Relaxed crystal structures

CaCuO2 (Cmmm), relaxed in r2SCAN+U:
{"group": "Cmmm", "cell": {"a": 5.424, "b": 11.053, "c": 3.137}, "sites": [["Ca", "4i", 0, 0.1357, 0], ["Cu", "4j", 0, 0.3778, 0.5], ["O", "4f", 0.25, 0.25, 0.5], ["O", "4h", 0.2458, 0, 0.5]]}
